Relaxed structures from a DFT study of Si(CH3)2(N(C(CH3)(NCH3))(CH3)) adsorbed on Ru(0001)

They can include metastable forms and reference structures, such as a clean host or a free molecule. Learned potentials proposed many of the starting structures, and made any amorphous part.

A slab (C6H15N2Ru64Si), relaxed in rev-vdW-DF2 with the first 32 atoms held:
88
Lattice="10.8425 0 0 -5.4212 9.3898 0 0 0 25" pbc="T T F"
Ru 0 1.565 6
Ru 2.711 1.565 6
Ru 5.421 1.565 6
Ru 8.132 1.565 6
Ru -1.355 3.912 6
Ru 1.355 3.912 6
Ru 4.066 3.912 6
Ru 6.777 3.912 6
Ru -2.711 6.26 6
Ru 0 6.26 6
Ru 2.711 6.26 6
Ru 5.421 6.26 6
Ru -4.066 8.607 6
Ru -1.355 8.607 6
Ru 1.355 8.607 6
Ru 4.066 8.607 6
Ru 1.355 0.783 8.138
Ru 4.066 0.783 8.138
Ru 6.777 0.783 8.138
Ru 9.487 0.783 8.138
Ru 0 3.13 8.138
Ru 2.711 3.13 8.138
Ru 5.421 3.13 8.138
Ru 8.132 3.13 8.138
Ru -1.355 5.477 8.138
Ru 1.355 5.477 8.138
Ru 4.066 5.477 8.138
Ru 6.777 5.477 8.138
Ru -2.711 7.825 8.138
Ru 0 7.825 8.138
Ru 2.711 7.825 8.138
Ru 5.421 7.825 8.138
Ru 5.431 1.556 10.241
Ru 4.074 3.909 10.247
Ru 0.008 1.568 10.265
Ru 2.723 1.562 10.261
Ru 8.132 1.563 10.272
Ru -1.349 3.91 10.273
Ru 1.358 3.906 10.267
Ru 6.778 3.909 10.285
Ru -2.7 6.255 10.283
Ru 0.003 6.253 10.274
Ru 2.718 6.257 10.274
Ru 5.421 6.254 10.272
Ru -4.053 8.599 10.264
Ru -1.352 8.6 10.265
Ru 1.364 8.598 10.273
Ru 4.077 8.605 10.27
Ru 1.365 0.777 12.331
Ru 4.071 0.786 12.328
Ru 6.761 0.754 12.318
Ru 9.513 0.767 12.313
Ru 0.046 3.104 12.317
Ru 2.724 3.127 12.329
Ru 1.385 5.471 12.318
Ru 4.037 5.474 12.328
Ru 0.015 7.842 12.323
Ru 2.721 7.821 12.328
Ru 5.411 7.848 12.317
Ru -2.697 7.87 12.319
Ru 5.414 3.118 12.369
Ru 8.174 3.109 12.396
Ru -1.34 5.453 12.399
Ru 6.762 5.524 12.38
Si 6.402 3.791 14.426
H 6.837 6.448 14.352
N -1.33 5.195 14.519
N 8.256 3.204 14.624
H -0.754 7.205 14.667
H 7.544 1.224 14.755
H 9.291 1.383 15.028
C 6.494 5.613 15.021
C 8.312 1.851 15.232
C -1.697 4.136 15.192
C -0.644 6.275 15.247
H 5.475 5.888 15.331
H 0.434 6.065 15.342
H 5.461 1.891 15.82
C 5.553 2.98 15.922
H 7.174 5.664 15.889
H 4.532 3.394 15.953
H -1.087 6.449 16.241
H 8.117 1.866 16.315
H -0.646 2.91 16.593
C -1.211 3.854 16.588
H 6.057 3.225 16.873
H -0.546 4.635 16.961
H -2.05 3.735 17.291

A slab (C6H15N2Ru64Si), relaxed in rev-vdW-DF2 with the first 32 atoms held:
88
Lattice="10.8425 0 0 -5.4212 9.3898 0 0 0 25" pbc="T T F"
Ru 0 1.565 6
Ru 2.711 1.565 6
Ru 5.421 1.565 6
Ru 8.132 1.565 6
Ru -1.355 3.912 6
Ru 1.355 3.912 6
Ru 4.066 3.912 6
Ru 6.777 3.912 6
Ru -2.711 6.26 6
Ru 0 6.26 6
Ru 2.711 6.26 6
Ru 5.421 6.26 6
Ru -4.066 8.607 6
Ru -1.355 8.607 6
Ru 1.355 8.607 6
Ru 4.066 8.607 6
Ru 1.355 0.783 8.138
Ru 4.066 0.783 8.138
Ru 6.777 0.783 8.138
Ru 9.487 0.783 8.138
Ru 0 3.13 8.138
Ru 2.711 3.13 8.138
Ru 5.421 3.13 8.138
Ru 8.132 3.13 8.138
Ru -1.355 5.477 8.138
Ru 1.355 5.477 8.138
Ru 4.066 5.477 8.138
Ru 6.777 5.477 8.138
Ru -2.711 7.825 8.138
Ru 0 7.825 8.138
Ru 2.711 7.825 8.138
Ru 5.421 7.825 8.138
Ru 5.429 1.559 10.241
Ru 0.008 1.551 10.265
Ru 2.719 1.559 10.268
Ru 8.14 1.563 10.274
Ru -1.351 3.909 10.269
Ru 1.363 3.903 10.27
Ru 4.074 3.902 10.269
Ru 6.788 3.908 10.267
Ru -2.706 6.25 10.268
Ru 0.006 6.25 10.268
Ru 2.717 6.264 10.26
Ru 5.431 6.266 10.264
Ru -4.071 8.609 10.252
Ru -1.34 8.608 10.272
Ru 1.363 8.601 10.277
Ru 4.084 8.6 10.269
Ru 1.35 0.799 12.33
Ru 4.083 0.786 12.322
Ru 6.773 0.788 12.329
Ru 9.494 0.79 12.336
Ru -0.001 3.127 12.334
Ru 2.677 3.089 12.329
Ru 8.155 3.12 12.333
Ru -1.332 5.456 12.323
Ru 1.322 5.473 12.313
Ru 0.012 7.824 12.32
Ru -2.667 7.859 12.296
Ru 2.696 7.864 12.316
Ru 5.433 3.13 12.367
Ru 4.021 5.461 12.355
Ru 6.786 5.498 12.382
Ru 5.411 7.769 12.511
N 6.333 6.711 14.117
H -2.476 7.209 14.444
N 4.2 5.667 14.513
C 5.009 6.868 14.533
Si 4.999 3.938 14.587
H 2.369 6.707 14.849
H 2.74 2.793 15.043
H 2.269 4.944 14.961
C -3.451 7.266 14.977
C 2.901 5.807 15.203
H -3.63 8.309 15.268
H 7.356 4.434 15.402
H 5.275 8.796 15.464
C 3.711 2.922 15.551
C 4.708 7.873 15.625
H 3.65 8.153 15.627
H 4.146 1.913 15.652
C 6.427 4.039 15.831
H -3.342 6.641 15.881
H 6.631 3.008 16.164
H 3.032 5.861 16.298
H 3.532 3.326 16.563
H 4.962 7.46 16.621
H 6.146 4.628 16.722

A slab (C6H15N2Ru64Si), relaxed in rev-vdW-DF2 with the first 32 atoms held:
88
Lattice="10.8425 0 0 -5.4212 9.3898 0 0 0 25" pbc="T T F"
Ru 0 1.565 6
Ru 2.711 1.565 6
Ru 5.421 1.565 6
Ru 8.132 1.565 6
Ru -1.355 3.912 6
Ru 1.355 3.912 6
Ru 4.066 3.912 6
Ru 6.777 3.912 6
Ru -2.711 6.26 6
Ru 0 6.26 6
Ru 2.711 6.26 6
Ru 5.421 6.26 6
Ru -4.066 8.607 6
Ru -1.355 8.607 6
Ru 1.355 8.607 6
Ru 4.066 8.607 6
Ru 1.355 0.783 8.138
Ru 4.066 0.783 8.138
Ru 6.777 0.783 8.138
Ru 9.487 0.783 8.138
Ru 0 3.13 8.138
Ru 2.711 3.13 8.138
Ru 5.421 3.13 8.138
Ru 8.132 3.13 8.138
Ru -1.355 5.477 8.138
Ru 1.355 5.477 8.138
Ru 4.066 5.477 8.138
Ru 6.777 5.477 8.138
Ru -2.711 7.825 8.138
Ru 0 7.825 8.138
Ru 2.711 7.825 8.138
Ru 5.421 7.825 8.138
Ru 6.773 3.913 10.234
Ru 0.006 1.56 10.279
Ru 2.717 1.557 10.275
Ru 5.436 1.562 10.272
Ru 8.135 1.567 10.272
Ru -1.349 3.907 10.264
Ru 1.37 3.907 10.269
Ru 4.072 3.905 10.273
Ru -2.704 6.252 10.261
Ru 0.009 6.254 10.269
Ru 2.718 6.257 10.279
Ru 5.43 6.26 10.277
Ru -4.061 8.604 10.261
Ru -1.346 8.603 10.258
Ru 1.36 8.613 10.267
Ru 4.077 8.603 10.27
Ru 1.393 0.771 12.322
Ru 4.042 0.787 12.321
Ru 2.733 3.121 12.331
Ru 5.418 3.14 12.324
Ru 0.027 3.151 12.345
Ru -1.356 5.495 12.328
Ru 1.368 5.483 12.326
Ru 4.077 5.468 12.338
Ru 6.787 5.477 12.329
Ru -2.71 7.824 12.329
Ru -0.01 7.782 12.315
Ru 2.709 7.775 12.317
Ru 5.439 7.797 12.328
Ru 6.791 0.773 12.405
Ru 9.482 0.758 12.387
Ru 8.156 3.167 12.352
N 6.979 0.336 14.48
Si 8.96 2.688 14.532
N 9.271 0.78 14.643
H 4.934 0.608 14.814
H 0.645 3.323 14.755
H 0.511 0.963 14.877
H 0.035 8.3 14.944
C 8.122 0.101 15.079
H 5.332 8.7 15.077
C 0.324 9.346 15.174
C 10.532 0.367 15.297
C -0.302 3.406 15.323
H -0.493 4.484 15.45
H 6.662 2.745 15.615
C 7.681 3.038 15.896
H 7.681 4.129 16.054
H 3.658 7.871 16.093
H 5.831 0.081 16.265
H -0.131 2.96 16.318
C 2.818 8.561 16.253
H 10.5 0.525 16.389
H 1.915 7.957 16.376
H 7.958 2.556 16.851
H 3.015 9.11 17.189

A slab (C6H15N2Ru64Si), relaxed in rev-vdW-DF2 with the first 32 atoms held:
88
Lattice="10.8425 0 0 -5.4212 9.3898 0 0 0 25" pbc="T T F"
Ru 0 1.565 6
Ru 2.711 1.565 6
Ru 5.421 1.565 6
Ru 8.132 1.565 6
Ru -1.355 3.912 6
Ru 1.355 3.912 6
Ru 4.066 3.912 6
Ru 6.777 3.912 6
Ru -2.711 6.26 6
Ru 0 6.26 6
Ru 2.711 6.26 6
Ru 5.421 6.26 6
Ru -4.066 8.607 6
Ru -1.355 8.607 6
Ru 1.355 8.607 6
Ru 4.066 8.607 6
Ru 1.355 0.783 8.138
Ru 4.066 0.783 8.138
Ru 6.777 0.783 8.138
Ru 9.487 0.783 8.138
Ru 0 3.13 8.138
Ru 2.711 3.13 8.138
Ru 5.421 3.13 8.138
Ru 8.132 3.13 8.138
Ru -1.355 5.477 8.138
Ru 1.355 5.477 8.138
Ru 4.066 5.477 8.138
Ru 6.777 5.477 8.138
Ru -2.711 7.825 8.138
Ru 0 7.825 8.138
Ru 2.711 7.825 8.138
Ru 5.421 7.825 8.138
Ru -1.346 3.892 10.239
Ru 6.782 3.899 10.238
Ru 0.008 6.253 10.243
Ru 0.015 1.554 10.276
Ru 2.716 1.562 10.277
Ru 5.425 1.562 10.274
Ru 8.14 1.558 10.271
Ru 1.361 3.921 10.272
Ru 4.074 3.915 10.267
Ru -2.713 6.25 10.257
Ru 2.704 6.247 10.282
Ru 5.429 6.262 10.267
Ru -4.053 8.608 10.281
Ru -1.352 8.624 10.27
Ru 1.375 8.618 10.26
Ru 4.083 8.612 10.279
Ru 1.367 0.809 12.337
Ru 4.074 0.822 12.338
Ru 6.79 0.802 12.329
Ru 9.489 0.804 12.331
Ru 0.013 3.101 12.327
Ru 5.423 3.135 12.332
Ru 8.133 3.126 12.315
Ru 2.71 3.151 12.337
Ru -1.373 5.458 12.327
Ru 4.064 5.47 12.337
Ru 0.044 7.848 12.32
Ru 5.423 7.823 12.345
Ru 2.764 7.852 12.317
Ru 1.299 5.536 12.427
Ru 6.733 5.477 12.355
Ru -2.644 7.797 12.405
N 0.304 6.71 14.035
C -1.008 6.115 14.313
N -2.115 7.136 14.511
Si 6.993 6.45 14.56
H 2.093 7.545 14.777
H -4.845 8.813 14.986
H -0.899 8.781 15.083
C 1.202 7.022 15.166
H -0.028 4.457 15.266
H -1.787 4.386 15.387
C -0.932 5.066 15.414
H 4.918 7.481 15.45
C 5.97 7.807 15.431
C -1.787 8.239 15.441
H 7.057 4.053 15.471
H -2.617 8.954 15.47
H 1.541 6.102 15.668
C 6.716 5.038 15.812
H 5.622 4.979 15.94
H 0.718 7.676 15.908
H -0.883 5.524 16.421
H -4.533 7.881 16.48
H -1.607 7.857 16.463
H 7.165 5.27 16.793

A slab (C6H15N2Ru64Si), relaxed in rev-vdW-DF2 with the first 32 atoms held:
88
Lattice="10.8425 0 0 -5.4212 9.3898 0 0 0 25" pbc="T T F"
Ru 0 1.565 6
Ru 2.711 1.565 6
Ru 5.421 1.565 6
Ru 8.132 1.565 6
Ru -1.355 3.912 6
Ru 1.355 3.912 6
Ru 4.066 3.912 6
Ru 6.777 3.912 6
Ru -2.711 6.26 6
Ru 0 6.26 6
Ru 2.711 6.26 6
Ru 5.421 6.26 6
Ru -4.066 8.607 6
Ru -1.355 8.607 6
Ru 1.355 8.607 6
Ru 4.066 8.607 6
Ru 1.355 0.783 8.138
Ru 4.066 0.783 8.138
Ru 6.777 0.783 8.138
Ru 9.487 0.783 8.138
Ru 0 3.13 8.138
Ru 2.711 3.13 8.138
Ru 5.421 3.13 8.138
Ru 8.132 3.13 8.138
Ru -1.355 5.477 8.138
Ru 1.355 5.477 8.138
Ru 4.066 5.477 8.138
Ru 6.777 5.477 8.138
Ru -2.711 7.825 8.138
Ru 0 7.825 8.138
Ru 2.711 7.825 8.138
Ru 5.421 7.825 8.138
Ru -4.061 8.6 10.241
Ru 0 1.559 10.268
Ru 2.716 1.556 10.269
Ru 5.427 1.558 10.27
Ru 8.14 1.559 10.269
Ru -1.344 3.903 10.267
Ru 1.356 3.92 10.264
Ru 4.074 3.916 10.261
Ru 6.785 3.902 10.268
Ru -2.711 6.26 10.274
Ru 0.018 6.258 10.252
Ru 2.706 6.255 10.268
Ru 5.428 6.255 10.275
Ru -1.351 8.602 10.27
Ru 1.361 8.594 10.264
Ru 4.072 8.605 10.274
Ru 4.105 0.74 12.329
Ru 6.778 0.779 12.336
Ru 9.471 0.772 12.334
Ru 5.462 3.128 12.316
Ru 8.113 3.106 12.323
Ru -1.393 5.506 12.3
Ru 4.09 5.519 12.315
Ru 6.771 5.475 12.321
Ru -2.719 7.83 12.321
Ru 0.011 7.842 12.328
Ru 2.709 7.831 12.337
Ru 5.433 7.828 12.332
Ru 1.35 0.782 12.367
Ru 0 3.149 12.382
Ru 2.76 3.116 12.353
Ru 1.369 5.42 12.51
N 0.454 4.365 14.119
H -1.578 4.879 14.442
N 2.582 3.311 14.513
C 1.779 4.516 14.533
Si 1.77 1.587 14.59
H 4.421 4.336 14.851
H 4.506 2.572 14.964
C -0.602 4.927 14.977
H 4.021 0.425 15.051
C 3.881 3.441 15.205
H -0.415 5.968 15.27
H -0.586 2.091 15.398
H 1.523 6.448 15.458
C 3.051 0.564 15.557
C 2.088 5.523 15.62
H 3.147 5.8 15.616
H -2.814 8.95 15.66
C 0.341 1.698 15.833
H -0.718 4.3 15.879
H 0.136 0.668 16.171
H 3.749 3.497 16.3
H 3.232 0.97 16.568
H 1.836 5.116 16.619
H 0.618 2.293 16.721
